Relaxed crystal structures

(VO)2P2O7 (Pbcn), relaxed in r2SCAN+U:
{"group": "Pbcn", "cell": {"a": 8.396, "b": 9.525, "c": 7.448}, "sites": [["V", "8d", 0.1905, 0.0036, 0.0352], ["P", "8d", -0.0023, 0.2993, 0.543], ["O", "4c", 0, 0.6625, 0.25], ["O", "8d", -0.0001, 0.1368, 0.9718], ["O", "8d", 0.1554, 0.3524, 0.0359], ["O", "8d", 0.1446, 0.3641, 0.4626], ["O", "8d", 0.1807, 0.0316, 0.2489]]}

VO(PO4) (P4/n), relaxed in r2SCAN+U:
{"group": "P4/n", "origin": 2, "cell": {"a": 6.023, "c": 4.398}, "sites": [["V", "2c", 0.25, 0.25, 0.2103], ["P", "2b", 0.25, 0.75, 0.5], ["O", "2c", 0.25, 0.25, 0.853], ["O", "8g", 0.2999, 0.5498, 0.2974]]}

NbVO5 (P4/n), relaxed in r2SCAN+U:
{"group": "P4/n", "origin": 2, "cell": {"a": 6.708, "c": 4.099}, "sites": [["Nb", "2c", 0.25, 0.25, 0.1953], ["V", "2b", 0.25, 0.75, 0.5], ["O", "2c", 0.25, 0.25, 0.7644], ["O", "8g", 0.2845, 0.5421, 0.2668]]}

TaV3O4(PO4)4 (P4), relaxed in r2SCAN+U:
{"group": "P4", "cell": {"a": 8.666, "c": 4.223}, "sites": [["Ta", "1a", 0, 0, 0.2028], ["V", "1b", 0.5, 0.5, 0.2131], ["V", "2c", 0, 0.5, 0.7896], ["P", "4d", 0.2525, 0.2541, 0.5037], ["O", "1a", 0, 0, 0.7826], ["O", "1b", 0.5, 0.5, 0.8397], ["O", "2c", 0, 0.5, 0.1625], ["O", "4d", 0.1774, 0.137, 0.2819], ["O", "4d", 0.3284, 0.3785, 0.3004], ["O", "4d", 0.3724, 0.1721, 0.7095], ["O", "4d", 0.1285, 0.33, 0.7106]]}

TaV3O4(PO4)4 (I4), relaxed in r2SCAN+U:
{"group": "I4", "cell": {"a": 8.652, "c": 8.561}, "sites": [["Ta", "2a", 0, 0, 0.0945], ["V", "2a", 0, 0, 0.6105], ["V", "4b", 0, 0.5, 0.3935], ["P", "8c", 0.253, 0.2533, 0.2509], ["O", "2a", 0, 0, 0.8907], ["O", "2a", 0, 0, 0.425], ["O", "4b", 0, 0.5, 0.5772], ["O", "8c", 0.1771, 0.1323, 0.1456], ["O", "8c", 0.328, 0.3737, 0.1455], ["O", "8c", 0.3726, 0.172, 0.3538], ["O", "8c", 0.1287, 0.3297, 0.3524]]}

NbV3O4(PO4)4 (I4), relaxed in r2SCAN+U:
{"group": "I4", "cell": {"a": 8.643, "c": 8.649}, "sites": [["Nb", "2a", 0, 0, 0.0944], ["V", "2a", 0, 0, 0.6093], ["V", "4b", 0, 0.5, 0.393], ["P", "8c", 0.2531, 0.2535, 0.2509], ["O", "2a", 0, 0, 0.8954], ["O", "2a", 0, 0, 0.4262], ["O", "4b", 0, 0.5, 0.5747], ["O", "8c", 0.1783, 0.1327, 0.1456], ["O", "8c", 0.3278, 0.3753, 0.1476], ["O", "8c", 0.3732, 0.1727, 0.353], ["O", "8c", 0.1282, 0.3291, 0.3516]]}

TaV2O6(PO4) (P4/n), relaxed in r2SCAN+U:
{"group": "P4/n", "origin": 2, "cell": {"a": 6.372, "c": 8.337}, "sites": [["Ta", "2c", 0.25, 0.25, 0.8545], ["P", "2a", 0.25, 0.75, 0], ["V", "2b", 0.25, 0.75, 0.5], ["V", "2c", 0.25, 0.25, 0.3426], ["O", "2c", 0.25, 0.25, 0.6452], ["O", "2c", 0.25, 0.25, 0.1494], ["O", "8g", 0.2804, 0.5559, 0.8949], ["O", "8g", 0.2911, 0.5345, 0.3831]]}

NbV3O4(PO4)4 (P4), relaxed in r2SCAN+U:
{"group": "P4", "cell": {"a": 8.649, "c": 4.291}, "sites": [["Nb", "1a", 0, 0, 0.1967], ["V", "1b", 0.5, 0.5, 0.2148], ["V", "2c", 0, 0.5, 0.7886], ["P", "4d", 0.2525, 0.2541, 0.5038], ["O", "1a", 0, 0, 0.7914], ["O", "1b", 0.5, 0.5, 0.8477], ["O", "2c", 0, 0.5, 0.1551], ["O", "4d", 0.1781, 0.1367, 0.2845], ["O", "4d", 0.3277, 0.3794, 0.3041], ["O", "4d", 0.3728, 0.1725, 0.7071], ["O", "4d", 0.128, 0.3291, 0.7083]]}

NbV3O4(PO4)4 (Pm), relaxed in r2SCAN+U:
{"group": "Pm", "cell": {"a": 7.592, "b": 6.24, "c": 7.181, "beta": 88.59}, "sites": [["Nb", "1a", 0.1697, 0, 0.2383], ["V", "1a", 0.6667, 0, 0.2663], ["V", "1b", 0.8273, 0.5, 0.7653], ["V", "1b", 0.3318, 0.5, 0.7333], ["P", "1a", 0.8788, 0, 0.8773], ["P", "1a", 0.3817, 0, 0.6281], ["P", "1b", 0.1128, 0.5, 0.1115], ["P", "1b", 0.6274, 0.5, 0.3842], ["O", "1a", 0.717, 0, 0.0135], ["O", "1a", 0.2158, 0, 0.5068], ["O", "1b", 0.2811, 0.5, 0.9868], ["O", "1b", 0.7886, 0.5, 0.5136], ["O", "1a", 0.0495, 0, 0.9862], ["O", "1a", 0.5495, 0, 0.5054], ["O", "1b", 0.9475, 0.5, -0.0038], ["O", "1b", 0.4561, 0.5, 0.5019], ["O", "2c", 0.115, 0.3076, 0.2416], ["O", "2c", 0.634, 0.3025, 0.2597], ["O", "2c", 0.871, 0.1994, 0.7536], ["O", "2c", 0.378, 0.2004, 0.751], ["O", "1a", 0.3892, 0, 0.1691], ["O", "1a", 0.8645, 0, 0.3359], ["O", "1b", 0.6315, 0.5, 0.8417], ["O", "1b", 0.1382, 0.5, 0.6596]]}

VO(PO4) (Pnma), relaxed in r2SCAN+U:
{"group": "Pnma", "cell": {"a": 7.653, "b": 6.152, "c": 7.079}, "sites": [["V", "4c", 0.1734, 0.25, 0.2317], ["P", "4c", 0.8801, 0.25, 0.8819], ["O", "4c", 0.7176, 0.25, 0.0123], ["O", "4c", 0.0484, 0.25, -0.0023], ["O", "8d", 0.1258, 0.5504, 0.2462], ["O", "4c", 0.3659, 0.25, 0.1545]]}

VO(AsO4) (Pnma), relaxed in r2SCAN+U:
{"group": "Pnma", "cell": {"a": 7.811, "b": 6.337, "c": 7.329}, "sites": [["V", "4c", 0.1715, 0.25, 0.236], ["As", "4c", 0.8803, 0.25, 0.8815], ["O", "4c", 0.7016, 0.25, 0.013], ["O", "4c", 0.0632, 0.25, 1.0026], ["O", "8d", 0.1208, 0.5402, 0.2574], ["O", "4c", 0.363, 0.25, 0.1695]]}
